Relaxed structures from a DFT study of BH3 adsorbed on Mo(111)

They can include metastable forms and reference structures, such as a clean host or a free molecule. Learned potentials proposed many of the starting structures, and made any amorphous part.

A slab (BH3Mo84), relaxed in rev-vdW-DF2 with the first 42 atoms held:
88
Lattice="11.7814 0 0 -5.8907 10.203 0 0 0 25" pbc="T T F"
Mo 9.257 0.486 6
Mo 1.683 1.943 6
Mo 5.891 3.401 6
Mo -1.683 4.859 6
Mo 2.525 6.316 6
Mo 6.732 7.774 6
Mo -0.841 9.231 6
Mo 6.732 0.972 6.909
Mo -0.841 2.429 6.909
Mo 3.366 3.887 6.909
Mo 7.574 5.344 6.909
Mo 0 6.802 6.909
Mo 4.208 8.26 6.909
Mo -3.366 9.717 6.909
Mo 0 0 7.818
Mo 4.208 1.458 7.818
Mo 8.415 2.915 7.818
Mo 0.842 4.373 7.818
Mo 5.049 5.83 7.818
Mo -2.525 7.288 7.818
Mo 1.683 8.745 7.818
Mo 9.257 0.486 8.727
Mo 1.683 1.943 8.727
Mo 5.891 3.401 8.727
Mo -1.683 4.859 8.727
Mo 2.525 6.316 8.727
Mo 6.732 7.774 8.727
Mo -0.841 9.231 8.727
Mo 6.732 0.972 9.636
Mo -0.841 2.429 9.636
Mo 3.366 3.887 9.636
Mo 7.574 5.344 9.636
Mo 0 6.802 9.636
Mo 4.208 8.26 9.636
Mo -3.366 9.717 9.636
Mo 0 0 10.545
Mo 4.208 1.458 10.545
Mo 8.415 2.915 10.545
Mo 0.842 4.373 10.545
Mo 5.049 5.83 10.545
Mo -2.525 7.288 10.545
Mo 1.683 8.745 10.545
Mo 9.256 0.486 11.435
Mo 1.685 1.945 11.466
Mo 5.89 3.402 11.469
Mo -1.682 4.861 11.468
Mo 2.526 6.316 11.467
Mo 6.734 7.772 11.47
Mo -0.845 9.232 11.47
Mo 6.735 0.965 12.399
Mo -0.844 2.422 12.399
Mo 3.365 3.883 12.406
Mo 7.567 5.345 12.409
Mo -0.003 6.793 12.408
Mo 4.205 8.261 12.4
Mo -3.362 9.715 12.409
Mo 4.206 1.454 13.297
Mo 8.412 2.912 13.27
Mo 0.833 4.371 13.295
Mo 5.046 5.835 13.296
Mo -2.529 7.286 13.299
Mo 1.68 8.746 13.268
Mo 5.884 10.202 13.27
Mo 9.253 0.483 14.201
Mo 1.678 1.924 14.293
Mo 5.901 3.409 14.295
Mo -1.717 4.844 14.294
Mo 2.501 6.324 14.293
Mo 6.732 7.803 14.299
Mo -0.825 9.21 14.298
Mo 6.694 0.975 15.029
Mo -0.825 2.451 15.027
Mo 3.361 3.884 15.021
Mo 7.561 5.351 15.032
Mo -0.009 6.789 15.032
Mo 4.21 8.228 15.03
Mo -3.364 9.714 15.033
Mo 11.683 0.022 15.771
Mo 4.195 1.454 15.752
Mo 8.432 2.821 15.767
Mo 0.836 4.373 15.751
Mo 5.038 5.829 15.752
Mo -2.53 7.282 15.75
Mo 1.733 8.807 15.77
B 9.24 0.474 16.529
H 10.358 0.262 17.184
H 8.865 1.548 17.183
H 2.61 9.818 17.189

A slab (BH3Mo84), relaxed in rev-vdW-DF2 with the first 42 atoms held:
88
Lattice="11.7814 0 0 -5.8907 10.203 0 0 0 25" pbc="T T F"
Mo 9.257 0.486 6
Mo 1.683 1.943 6
Mo 5.891 3.401 6
Mo -1.683 4.859 6
Mo 2.525 6.316 6
Mo 6.732 7.774 6
Mo -0.841 9.231 6
Mo 6.732 0.972 6.909
Mo -0.841 2.429 6.909
Mo 3.366 3.887 6.909
Mo 7.574 5.344 6.909
Mo 0 6.802 6.909
Mo 4.208 8.26 6.909
Mo -3.366 9.717 6.909
Mo 0 0 7.818
Mo 4.208 1.458 7.818
Mo 8.415 2.915 7.818
Mo 0.842 4.373 7.818
Mo 5.049 5.83 7.818
Mo -2.525 7.288 7.818
Mo 1.683 8.745 7.818
Mo 9.257 0.486 8.727
Mo 1.683 1.943 8.727
Mo 5.891 3.401 8.727
Mo -1.683 4.859 8.727
Mo 2.525 6.316 8.727
Mo 6.732 7.774 8.727
Mo -0.841 9.231 8.727
Mo 6.732 0.972 9.636
Mo -0.841 2.429 9.636
Mo 3.366 3.887 9.636
Mo 7.574 5.344 9.636
Mo 0 6.802 9.636
Mo 4.208 8.26 9.636
Mo -3.366 9.717 9.636
Mo 0 0 10.545
Mo 4.208 1.458 10.545
Mo 8.415 2.915 10.545
Mo 0.842 4.373 10.545
Mo 5.049 5.83 10.545
Mo -2.525 7.288 10.545
Mo 1.683 8.745 10.545
Mo 9.257 0.483 11.469
Mo 1.681 1.95 11.468
Mo 5.891 3.398 11.463
Mo -1.68 4.858 11.471
Mo 2.525 6.317 11.466
Mo 6.73 7.775 11.458
Mo -0.836 9.229 11.47
Mo 6.735 0.964 12.402
Mo -0.838 2.425 12.402
Mo 3.361 3.887 12.397
Mo 7.578 5.338 12.392
Mo 0.001 6.796 12.361
Mo 4.199 8.253 12.397
Mo -3.366 9.717 12.396
Mo 11.776 0.001 13.287
Mo 4.206 1.461 13.289
Mo 8.412 2.904 13.293
Mo 0.834 4.397 13.305
Mo 5.048 5.826 13.289
Mo -2.541 7.289 13.288
Mo 1.671 8.72 13.308
Mo 9.231 0.465 14.294
Mo 1.667 1.963 14.291
Mo 5.895 3.4 14.277
Mo -1.678 4.834 14.279
Mo 2.51 6.312 14.283
Mo 6.728 7.777 14.265
Mo -0.83 9.245 14.272
Mo 6.732 0.979 15.036
Mo -0.844 2.411 15.03
Mo 3.384 3.866 15.027
Mo 7.574 5.336 15.014
Mo -0.144 6.823 15.045
Mo 4.235 8.265 15.023
Mo -3.363 9.72 15.013
Mo 11.777 0.006 15.747
Mo 4.192 1.461 15.746
Mo 8.403 2.901 15.75
Mo 5.08 5.823 15.737
Mo 0.923 4.325 15.81
Mo -2.602 7.3 15.768
Mo 1.777 8.744 15.81
B 1.493 6.506 16.601
H 0.194 6.755 16.88
H 1.703 5.46 17.292
H 2.078 7.399 17.289

A slab (BH3Mo84), relaxed in rev-vdW-DF2 with the first 42 atoms held:
88
Lattice="11.7814 0 0 -5.8907 10.203 0 0 0 25" pbc="T T F"
Mo 9.257 0.486 6
Mo 1.683 1.943 6
Mo 5.891 3.401 6
Mo -1.683 4.859 6
Mo 2.525 6.316 6
Mo 6.732 7.774 6
Mo -0.841 9.231 6
Mo 6.732 0.972 6.909
Mo -0.841 2.429 6.909
Mo 3.366 3.887 6.909
Mo 7.574 5.344 6.909
Mo 0 6.802 6.909
Mo 4.208 8.26 6.909
Mo -3.366 9.717 6.909
Mo 0 0 7.818
Mo 4.208 1.458 7.818
Mo 8.415 2.915 7.818
Mo 0.842 4.373 7.818
Mo 5.049 5.83 7.818
Mo -2.525 7.288 7.818
Mo 1.683 8.745 7.818
Mo 9.257 0.486 8.727
Mo 1.683 1.943 8.727
Mo 5.891 3.401 8.727
Mo -1.683 4.859 8.727
Mo 2.525 6.316 8.727
Mo 6.732 7.774 8.727
Mo -0.841 9.231 8.727
Mo 6.732 0.972 9.636
Mo -0.841 2.429 9.636
Mo 3.366 3.887 9.636
Mo 7.574 5.344 9.636
Mo 0 6.802 9.636
Mo 4.208 8.26 9.636
Mo -3.366 9.717 9.636
Mo 0 0 10.545
Mo 4.208 1.458 10.545
Mo 8.415 2.915 10.545
Mo 0.842 4.373 10.545
Mo 5.049 5.83 10.545
Mo -2.525 7.288 10.545
Mo 1.683 8.745 10.545
Mo 9.253 0.486 11.461
Mo 1.683 1.943 11.466
Mo 5.885 3.398 11.466
Mo -1.677 4.858 11.466
Mo 2.522 6.312 11.47
Mo 6.736 7.775 11.459
Mo -0.844 9.234 11.47
Mo 6.727 0.964 12.402
Mo -0.838 2.426 12.398
Mo 3.363 3.88 12.362
Mo 7.575 5.337 12.393
Mo -0.006 6.794 12.403
Mo 4.2 8.252 12.393
Mo -3.366 9.722 12.397
Mo 4.187 1.474 13.307
Mo 8.413 2.909 13.288
Mo 0.86 4.36 13.305
Mo 5.051 5.837 13.286
Mo -2.526 7.287 13.287
Mo 1.669 8.746 13.293
Mo 5.882 10.198 13.289
Mo 9.245 0.476 14.278
Mo 1.68 1.949 14.285
Mo 5.893 3.375 14.269
Mo -1.667 4.855 14.289
Mo 2.491 6.314 14.278
Mo 6.725 7.767 14.264
Mo -0.855 9.257 14.296
Mo 6.73 0.96 15.036
Mo -0.875 2.414 15.026
Mo 3.449 3.987 15.046
Mo 7.57 5.332 15.009
Mo -0.024 6.806 15.031
Mo 4.194 8.252 15.014
Mo -3.381 9.682 15.024
Mo 8.411 2.917 15.746
Mo -2.531 7.277 15.747
Mo 1.669 8.751 15.747
Mo 5.857 10.166 15.736
Mo 4.147 1.369 15.811
Mo 0.746 4.311 15.81
Mo 5.088 5.875 15.763
B 2.348 2.727 16.601
H 3.225 3.711 16.882
H 2.821 1.766 17.284
H 1.339 3.074 17.292

A slab (BH3Mo84), relaxed in rev-vdW-DF2 with the first 42 atoms held:
88
Lattice="11.7814 0 0 -5.8907 10.203 0 0 0 25" pbc="T T F"
Mo 9.257 0.486 6
Mo 1.683 1.943 6
Mo 5.891 3.401 6
Mo -1.683 4.859 6
Mo 2.525 6.316 6
Mo 6.732 7.774 6
Mo -0.841 9.231 6
Mo 6.732 0.972 6.909
Mo -0.841 2.429 6.909
Mo 3.366 3.887 6.909
Mo 7.574 5.344 6.909
Mo 0 6.802 6.909
Mo 4.208 8.26 6.909
Mo -3.366 9.717 6.909
Mo 0 0 7.818
Mo 4.208 1.458 7.818
Mo 8.415 2.915 7.818
Mo 0.842 4.373 7.818
Mo 5.049 5.83 7.818
Mo -2.525 7.288 7.818
Mo 1.683 8.745 7.818
Mo 9.257 0.486 8.727
Mo 1.683 1.943 8.727
Mo 5.891 3.401 8.727
Mo -1.683 4.859 8.727
Mo 2.525 6.316 8.727
Mo 6.732 7.774 8.727
Mo -0.841 9.231 8.727
Mo 6.732 0.972 9.636
Mo -0.841 2.429 9.636
Mo 3.366 3.887 9.636
Mo 7.574 5.344 9.636
Mo 0 6.802 9.636
Mo 4.208 8.26 9.636
Mo -3.366 9.717 9.636
Mo 0 0 10.545
Mo 4.208 1.458 10.545
Mo 8.415 2.915 10.545
Mo 0.842 4.373 10.545
Mo 5.049 5.83 10.545
Mo -2.525 7.288 10.545
Mo 1.683 8.745 10.545
Mo 9.258 0.486 11.46
Mo 1.681 1.946 11.466
Mo 5.887 3.404 11.464
Mo -1.682 4.86 11.469
Mo 2.524 6.317 11.469
Mo 6.731 7.771 11.471
Mo -0.847 9.229 11.463
Mo 6.723 0.968 12.333
Mo -0.847 2.432 12.397
Mo 3.363 3.882 12.402
Mo 7.575 5.333 12.411
Mo 0.004 6.801 12.411
Mo 4.2 8.252 12.395
Mo -3.369 9.712 12.401
Mo 4.208 1.453 13.292
Mo 8.398 2.902 13.286
Mo 0.834 4.374 13.3
Mo 5.047 5.835 13.298
Mo -2.529 7.279 13.3
Mo 1.669 8.759 13.283
Mo 5.89 10.201 13.29
Mo 9.255 0.481 14.195
Mo 1.687 1.945 14.29
Mo 5.894 3.407 14.265
Mo -1.707 4.85 14.286
Mo 2.506 6.325 14.289
Mo 6.726 7.767 14.293
Mo -0.842 9.212 14.264
Mo 6.723 0.966 14.995
Mo -0.876 2.421 15.02
Mo 3.371 3.883 15.024
Mo 7.577 5.311 15.044
Mo 0.013 6.814 15.041
Mo 4.173 8.274 15.024
Mo -3.362 9.716 15.026
Mo 0.828 4.37 15.743
Mo 5.034 5.827 15.741
Mo -2.536 7.28 15.746
Mo -5.886 10.2 15.736
Mo 4.19 1.452 15.755
Mo 8.406 2.811 15.823
Mo 1.716 8.834 15.828
B 7.512 0.814 17.165
H 8.459 1.639 17.426
H 2.205 9.903 17.425
H 6.644 0.975 18.007
